Relaxed crystal structures

TaICl3 (Immm), relaxed in r2SCAN+rVV10:
{"group": "Immm", "cell": {"a": 7.156, "b": 8.071, "c": 9.681}, "sites": [["Ta", "4e", 0.2943, 0, 0], ["I", "4i", 0, 0, 0.2035], ["Cl", "4j", 0.5, 0, 0.2], ["Cl", "8n", 0.2623, 0.2843, 0]]}

TaCl4 (C2/m), relaxed in r2SCAN+rVV10:
{"group": "I2/m", "cell": {"a": 8.178, "b": 6.752, "c": 8.771, "beta": 92.24}, "sites": [["Ta", "4g", 0, 0.2185, 0], ["Cl", "4i", 0.0358, 0, 0.2172], ["Cl", "4i", 0.0307, 0.5, 0.1884], ["Cl", "8j", 0.2778, 0.2446, -0.0299]]}

TaI4 (Cmc21), relaxed in r2SCAN+rVV10:
{"group": "Cmc2_1", "cell": {"a": 7.673, "b": 14.135, "c": 13.419}, "sites": [["Ta", "8b", 0.2106, 0.1694, 0.25], ["I", "8b", 0.2448, 0.3215, 0.3691], ["I", "8b", 0.246, 0.017, 0.1297], ["I", "4a", 0, 0.075, 0.383], ["I", "4a", 0, 0.263, 0.117], ["I", "4a", 0, 0.5877, 0.362], ["I", "4a", 0, 0.7494, 0.1372]]}

TaSiCl8 (C2/m), relaxed in r2SCAN+rVV10:
{"group": "C2/m", "cell": {"a": 19.14, "b": 8.138, "c": 6.828, "beta": 89.39}, "sites": [["Ta", "4i", 0.0005, 0, 0.218], ["Cl", "4i", 0.1002, 0, -0.008], ["Cl", "4i", 0.0864, 0, 0.5024], ["Cl", "8j", 0.0042, 0.2811, 0.2447], ["Si", "4i", 0.3019, 0, 0.2508], ["Cl", "8j", 0.2409, 0.2027, 0.2517], ["Cl", "4i", 0.3627, 0, 0.007], ["Cl", "4i", 0.3629, 0, 0.4902]]}

TaSiCl8 (P-1), relaxed in r2SCAN+rVV10:
{"group": "P-1", "cell": {"a": 8.191, "b": 10.153, "c": 6.823, "alpha": 90.43, "beta": 89.95, "gamma": 69.78}, "sites": [["Ta", "2i", 0.0004, -0.0009, 0.2181], ["Cl", "2i", -0.0683, 0.2006, 0.0068], ["Cl", "2i", -0.0588, 0.173, 0.4974], ["Cl", "2i", 0.2895, -0.0265, 0.2443], ["Cl", "2i", 0.2839, -0.0105, 0.7549], ["Si", "2i", 0.2888, 0.3962, 0.2511], ["Cl", "2i", 0.3535, 0.2749, 0.0072], ["Cl", "2i", 0.3535, 0.2739, 0.4908], ["Cl", "2i", 0.0296, 0.5024, 0.2516], ["Cl", "2i", 0.4172, 0.5341, 0.2524]]}

TaSiCl8 (Pm), relaxed in r2SCAN+rVV10:
{"group": "Pm", "cell": {"a": 8.7, "b": 6.843, "c": 8.82, "beta": 95.21}, "sites": [["Ta", "2c", 0, 0.2182, 0], ["Cl", "1a", 0.0355, 0, 0.2163], ["Cl", "1a", 0.959, 0, 0.7839], ["Cl", "1b", 0.0348, 0.5, 0.1865], ["Cl", "1b", 0.97, 0.5, 0.8134], ["Cl", "2c", 0.2612, 0.243, 0.9792], ["Cl", "2c", 0.7391, 0.2453, 0.0218], ["Si", "1a", 0.3441, 0, 0.5366], ["Cl", "1a", 0.5102, 0, 0.7117], ["Cl", "1a", 0.4392, 0, 0.3362], ["Cl", "2c", 0.2108, 0.2414, 0.5476], ["Si", "1b", 0.6644, 0.5, 0.466], ["Cl", "1b", 0.4986, 0.5, 0.2906], ["Cl", "1b", 0.5684, 0.5, 0.6659], ["Cl", "2c", 0.7981, 0.2592, 0.4553]]}

TaSiI4Cl4 (Pm), relaxed in r2SCAN+rVV10:
{"group": "Pm", "cell": {"a": 11.249, "b": 7.464, "c": 8.527, "beta": 101.1}, "sites": [["Ta", "2c", 0, 0.2095, 0], ["I", "1a", 0.0281, 0, 0.2713], ["I", "1a", 0.9628, 0, 0.7281], ["I", "1b", 0.0323, 0.5, 0.2298], ["I", "1b", 0.9777, 0.5, 0.7711], ["Cl", "2c", 0.2063, 0.2272, 1.012], ["Cl", "2c", 0.7944, 0.2386, -0.0104], ["Si", "1a", 0.3495, 0, 0.6106], ["I", "1a", 0.4986, 0, 0.8564], ["I", "1a", 0.4395, 0, 0.3746], ["Cl", "2c", 0.2439, 0.2235, 0.605], ["Si", "1b", 0.6543, 0.5, 0.3969], ["I", "1b", 0.5027, 0.5, 0.1528], ["I", "1b", 0.5664, 0.5, 0.6346], ["Cl", "2c", 0.7603, 0.2774, 0.4002]]}

TaSiI3Cl5 (Pm), relaxed in r2SCAN+rVV10:
{"group": "Pm", "cell": {"a": 8.444, "b": 7.566, "c": 10.135, "beta": 87.93}, "sites": [["Ta", "2c", 0, 0.2091, 0], ["I", "1a", 0.0016, 0, 0.2225], ["I", "1a", 0.9864, 0, 0.778], ["I", "1b", 0.011, 0.5, 0.1865], ["I", "1b", 1.0012, 0.5, 0.8134], ["Cl", "2c", 0.2735, 0.2257, 0.9857], ["Cl", "2c", 0.7268, 0.2353, 0.0131], ["Si", "1a", 0.353, 0, 0.4899], ["Cl", "1a", 0.4897, 0, 0.6499], ["I", "1a", 0.503, 0, 0.2833], ["Cl", "2c", 0.2132, 0.2196, 0.5], ["Si", "1b", 0.6647, 0.5, 0.5159], ["Cl", "1b", 0.5286, 0.5, 0.3555], ["I", "1b", 0.5099, 0.5, 0.7202], ["Cl", "2c", 0.806, 0.2818, 0.5054]]}

TaSiICl7 (Pm), relaxed in r2SCAN+rVV10:
{"group": "Pm", "cell": {"a": 11.19, "b": 6.783, "c": 7.568, "beta": 97.84}, "sites": [["Ta", "2c", 0, 0.2185, 0], ["Cl", "1a", -0.0015, 0, 0.2535], ["Cl", "1a", 1.0001, 0, 0.7461], ["Cl", "1b", -0.0002, 0.5, 0.2199], ["Cl", "1b", 1.0012, 0.5, 0.7803], ["Cl", "2c", 0.2067, 0.2451, 1.0431], ["Cl", "2c", 0.7934, 0.2457, -0.0433], ["Si", "1a", 0.3486, 0, 0.5691], ["I", "1a", 0.479, 0, 0.8498], ["Cl", "1a", 0.4497, 0, 0.3662], ["Cl", "2c", 0.2418, 0.2434, 0.5475], ["Si", "1b", 0.6544, 0.5, 0.4321], ["I", "1b", 0.5223, 0.5, 0.1528], ["Cl", "1b", 0.5547, 0.5, 0.6366], ["Cl", "2c", 0.7611, 0.2567, 0.4524]]}

TaSiICl7 (Pm), relaxed in r2SCAN+rVV10:
{"group": "Pm", "cell": {"a": 9.851, "b": 6.791, "c": 9.002, "beta": 101.83}, "sites": [["Ta", "2c", 0, 0.2184, 0], ["Cl", "1a", 0.0399, 0, 0.2174], ["Cl", "1a", 0.9565, 0, 0.7823], ["Cl", "1b", 0.0369, 0.5, 0.1884], ["Cl", "1b", 0.966, 0.5, 0.8119], ["Cl", "2c", 0.2327, 0.2448, 0.9995], ["Cl", "2c", 0.7676, 0.245, 0.0017], ["Si", "1a", 0.3175, 0, 0.5853], ["Cl", "1a", 0.4597, 0, 0.7829], ["I", "1a", 0.4293, 0, 0.3706], ["Cl", "2c", 0.1951, 0.2422, 0.5776], ["Si", "1b", 0.6887, 0.5, 0.4179], ["Cl", "1b", 0.5469, 0.5, 0.2199], ["I", "1b", 0.576, 0.5, 0.6316], ["Cl", "2c", 0.8113, 0.258, 0.4258]]}

TaSiICl7 (Pm), relaxed in r2SCAN+rVV10:
{"group": "Pm", "cell": {"a": 8.689, "b": 7.059, "c": 9.232, "beta": 90.82}, "sites": [["Ta", "2c", 0, 0.2118, 0], ["Cl", "1a", 0.0319, 0, 0.2027], ["Cl", "1a", 0.9596, 0, 0.7935], ["I", "1b", 0.0451, 0.5, 0.2147], ["Cl", "1b", 0.9723, 0.5, 0.8314], ["Cl", "2c", 0.2593, 0.237, 0.9559], ["Cl", "2c", 0.7383, 0.2419, 0.0324], ["Si", "1a", 0.346, 0, 0.5271], ["Cl", "1a", 0.5077, 0, 0.6872], ["I", "1a", 0.4592, 0, 0.29], ["Cl", "2c", 0.2123, 0.2341, 0.5499], ["Si", "1b", 0.6747, 0.5, 0.5206], ["Cl", "1b", 0.5242, 0.5, 0.3524], ["Cl", "1b", 0.5614, 0.5, 0.7097], ["Cl", "2c", 0.8081, 0.2654, 0.5079]]}

TaSiICl7 (P1), relaxed in r2SCAN+rVV10:
{"group": "P1", "cell": {"a": 8.785, "b": 6.931, "c": 9.105, "alpha": 90.06, "beta": 93.48, "gamma": 90.23}, "sites": [["Ta", "1a", 0, 0.216, 0], ["Ta", "1a", -0.0091, 0.7801, 0.0003], ["Cl", "1a", 0.0303, -0.0029, 0.2077], ["Cl", "1a", 0.9574, -0.0007, 0.7927], ["Cl", "1a", 0.0276, 0.5008, 0.1784], ["Cl", "1a", 0.9658, 0.4964, 0.822], ["I", "1a", 0.3012, 0.2528, 0.9726], ["Cl", "1a", 0.248, 0.7561, 0.9699], ["I", "1a", 0.6898, 0.7494, 0.0292], ["Cl", "1a", 0.7434, 0.2448, 0.0308], ["Si", "1a", 0.3354, -0.031, 0.5205], ["Cl", "1a", 0.503, -0.0356, 0.6821], ["Cl", "1a", 0.4282, -0.0372, 0.323], ["Cl", "1a", 0.21, 0.212, 0.536], ["Cl", "1a", 0.1987, 0.7356, 0.54], ["Si", "1a", 0.6649, 0.4704, 0.4832], ["Cl", "1a", 0.4972, 0.4647, 0.3216], ["Cl", "1a", 0.5712, 0.4627, 0.6801], ["Cl", "1a", 0.801, 0.2381, 0.4628], ["Cl", "1a", 0.7912, 0.7138, 0.4684]]}

TaSiI3Cl5 (Pm), relaxed in r2SCAN+rVV10:
{"group": "Pm", "cell": {"a": 10.525, "b": 7.47, "c": 8.895, "beta": 102.34}, "sites": [["Ta", "2c", 0, 0.2094, 0], ["I", "1a", 0.0345, 0, 0.2613], ["I", "1a", 0.9513, 0, 0.7379], ["I", "1b", 0.0425, 0.5, 0.221], ["I", "1b", 0.9736, 0.5, 0.7803], ["Cl", "2c", 0.2206, 0.225, 1.0093], ["Cl", "2c", 0.7804, 0.2399, -0.0073], ["Si", "1a", 0.3528, 0, 0.6086], ["Cl", "1a", 0.4956, 0, 0.8013], ["I", "1a", 0.4401, 0, 0.3788], ["Cl", "2c", 0.2411, 0.2222, 0.6103], ["Si", "1b", 0.6536, 0.5, 0.399], ["Cl", "1b", 0.5103, 0.5, 0.2064], ["I", "1b", 0.5661, 0.5, 0.6284], ["Cl", "2c", 0.7659, 0.2787, 0.3963]]}

TaSiCl8 (Pm), relaxed in r2SCAN+rVV10:
{"group": "Pm", "cell": {"a": 11.033, "b": 6.761, "c": 7.327, "beta": 101.85}, "sites": [["Ta", "2c", 0, 0.2189, 0], ["Cl", "1a", 0.0003, 0, 0.2621], ["Cl", "1a", -0.002, 0, 0.7376], ["Cl", "1b", 0.0017, 0.5, 0.2282], ["Cl", "1b", -0.0005, 0.5, 0.772], ["Cl", "2c", 0.2122, 0.2454, 0.0636], ["Cl", "2c", 0.7878, 0.2456, 0.9366], ["Si", "1a", 0.3599, 0, 0.6046], ["Cl", "1a", 0.4773, 0, 0.8557], ["Cl", "1a", 0.4567, 0, 0.3983], ["Cl", "2c", 0.2513, 0.2438, 0.5809], ["Si", "1b", 0.6426, 0.5, 0.3972], ["Cl", "1b", 0.5243, 0.5, 0.1469], ["Cl", "1b", 0.5467, 0.5, 0.6046], ["Cl", "2c", 0.751, 0.2562, 0.4199]]}

TaSiCl8 (C2/m), relaxed in r2SCAN+rVV10:
{"group": "C2/m", "cell": {"a": 12.364, "b": 6.767, "c": 12.979, "beta": 96.09}, "sites": [["Ta", "4g", 0, 0.2183, 0], ["Cl", "8j", 0.1627, 0.246, 0.1025], ["Cl", "4i", 0.9236, 0, 0.1216], ["Cl", "4i", 0.4343, 0, 0.1055], ["Si", "4i", 0.1482, 0, 0.4002], ["Cl", "8j", 0.0596, 0.2432, 0.3574], ["Cl", "4i", 0.2882, 0, 0.3326], ["Cl", "4i", 0.1843, 0, 0.5558]]}
